Relaxed point defects in Sr3SnO (Pm-3m)

Each is one defect in a periodic cell, named by the atoms that it adds and removes. Nearby atoms may have rearranged, and its site needn't be the most stable one. Unless it was free, the lattice is the bulk crystal's, which may come from another functional.

One Sr vacancy (O10Sn10Sr29, charge -2), loosely relaxed in r2SCAN+rVV10:
49
Lattice="-5.1212 0 -10.2423 5.1212 -10.2423 0 -10.2423 0 5.1212" pbc="T T T"
Sr -2.306 -10.157 -7.671
O -2.704 -7.689 -7.67
Sr -2.312 -5.223 -7.674
Sr -5.089 -2.705 -7.698
O -7.646 -2.554 -7.688
O -2.557 -2.568 -7.683
Sr -5.127 -7.666 -7.611
Sr -2.309 -7.692 -5.2
Sn -10.243 -5.021 -5.22
Sn -5.107 -10.223 -5.12
Sn -5.125 -5.141 -5.124
Sr -12.794 -2.552 -5.116
Sr -7.68 -2.559 -5.121
Sr -2.565 -2.558 -5.13
Sr -7.919 -7.687 -5.041
Sn -5.109 -0.104 -5.022
Sr -2.495 -10.234 -2.581
Sr -7.926 -10.146 -2.571
O -7.534 -7.683 -2.57
Sr -5.112 -7.699 -2.637
O -2.491 -7.69 -2.563
O 2.562 -7.686 -2.56
Sr -7.922 -5.215 -2.57
Sr -2.539 -5.145 -2.567
O -7.712 -2.572 -2.555
O -2.57 -2.59 -2.554
Sr 0.002 -2.555 -2.554
Sr -10.268 -2.414 -2.552
Sr -2.604 -0.013 -2.572
Sr -5.154 -2.668 -2.547
Sr 0.057 -7.652 -2.43
Sr -7.883 -7.676 -0.111
Sn -0.012 -0.089 -0.098
Sn -5.134 -10.229 -0.014
Sn 0.008 -10.234 0.007
Sr -2.555 -7.666 0.001
Sn -5.124 -5.137 -0.009
Sn 0.018 -5.143 0.015
Sr -7.678 -2.569 -0.004
Sr -2.546 -2.575 0.003
Sr 2.776 -7.689 0.116
Sn -10.228 -5.033 0.094
Sr -5.176 -7.711 2.426
Sr -5.084 -2.467 2.545
Sr -2.575 -10.23 2.591
O -2.628 -7.683 2.562
Sr -7.62 -5.118 2.558
Sr -2.621 -5.138 2.556
O -7.668 -2.54 2.553

Sn in place of one O atom (O9Sn11Sr30, charge -1, atomic moments summing to 0.5 μB), relaxed in r2SCAN+rVV10:
50
Lattice="-5.1212 0 -10.2423 5.1212 -10.2423 0 -10.2423 0 5.1212" pbc="T T T"
Sr -5.133 -7.705 -7.733
O -2.694 -7.711 -7.662
Sr -0.256 -7.674 -7.69
Sr -2.602 -5.142 -7.657
O -2.548 -2.728 -7.692
O -7.672 -2.572 -7.696
Sr -5.143 -2.627 -7.681
Sr -7.715 -0.035 -7.691
Sr -7.654 -7.637 -5.434
Sn -10.271 -5.086 -5.169
Sr -12.785 -2.629 -5.151
Sn -10.208 -0.046 -5.176
Sr -2.552 -7.681 -5.121
Sn -5.095 -5.095 -5.139
Sn -0.022 -5.084 -5.07
Sr -2.541 -2.602 -5.102
Sr -7.69 -2.528 -5.147
Sn -5.139 -0.034 -5.109
Sr -2.509 -10.224 -2.581
Sn -7.677 -7.685 -2.563
Sr -4.856 -7.695 -2.553
O -2.418 -7.655 -2.582
Sr -2.518 -5.087 -2.56
Sr -10.238 -2.566 -2.56
Sr -5.09 -2.496 -2.564
O -2.561 -2.549 -2.552
O -7.686 -2.397 -2.557
Sr -12.837 -0.31 -2.612
Sr 0.021 -7.667 -2.515
Sr -7.635 -4.816 -2.512
Sr -2.522 -0.028 -2.492
O 2.587 -7.677 -2.394
Sr -2.537 -7.702 -0.026
Sr 2.543 -7.683 0.024
Sn -5.086 -5.076 0.023
Sn 0.001 -5.126 0.002
Sr -2.556 -2.561 -0.003
Sr -7.688 -2.495 0.023
Sn -10.2 -0.038 0.044
Sn -5.109 -0.001 -0.007
Sn -0.022 -0.05 -0.024
Sr -7.702 -7.731 0.308
O -2.576 -7.686 2.389
Sr -2.585 -5.093 2.492
Sr -7.687 -0.033 2.542
Sr -5.116 -7.692 2.553
Sr -7.671 -5.086 2.566
Sr -10.238 -2.564 2.563
O -7.677 -2.559 2.557
Sr -5.115 -2.561 2.553

Sr in place of one Sn atom (O10Sn9Sr31, charge +2), loosely relaxed in r2SCAN+rVV10:
50
Lattice="-5.1212 0 -10.2423 5.1212 -10.2423 0 -10.2423 0 5.1212" pbc="T T T"
O -2.555 -7.671 -7.689
Sr -5.117 -7.621 -7.701
Sr -7.678 -5.124 -7.68
O -7.694 -2.565 -7.69
O -2.569 -2.562 -7.689
Sr -2.567 -5.125 -7.645
Sr -7.839 -0.007 -7.579
Sr -5.139 -2.7 -7.548
Sn -5.133 -0.007 -5.211
Sr -2.615 -7.684 -5.122
Sr -7.528 -7.563 -5.102
Sn -10.224 -5.156 -5.118
Sn -5.117 -5.124 -5.115
Sr -12.702 -2.708 -5.123
Sr -7.737 -2.595 -5.111
Sr -2.579 -2.598 -5.139
Sn -10.272 -0.01 -5.102
Sr -0.023 -2.724 -2.718
Sr -2.707 -0.015 -2.704
O -2.555 -7.687 -2.579
Sr -0.008 -7.641 -2.614
Sr -2.603 -5.143 -2.597
O -7.682 -2.558 -2.563
Sr -5.143 -2.579 -2.615
O -2.59 -2.592 -2.61
Sr -7.685 -0.002 -2.555
O -7.645 -7.652 -2.528
Sr -5.097 -7.674 -2.52
Sr -7.642 -5.104 -2.54
Sr -10.229 -2.601 -2.516
Sr -7.525 -10.232 -2.427
Sr -10.218 -7.519 -2.413
Sr -2.498 -7.667 -0.032
Sr -7.663 -7.644 0.001
Sr 2.466 -7.537 -0.018
Sn -10.237 -5.128 -0.012
Sn -5.125 -5.115 -0.018
Sn -0.019 -5.085 -0.015
Sr -2.721 -2.692 -0.036
Sr -7.639 -2.551 -0.019
Sn -5.097 0 -0.034
Sn -10.225 -0.002 0.074
Sr -5.098 -7.561 2.425
Sr -7.53 -0.001 2.449
O -7.672 -7.682 2.548
O -2.543 -7.681 2.55
Sr -7.678 -5.124 2.511
O -7.68 -2.574 2.547
Sr -5.122 -2.625 2.573
Sr -5.118 -10.237 5.094
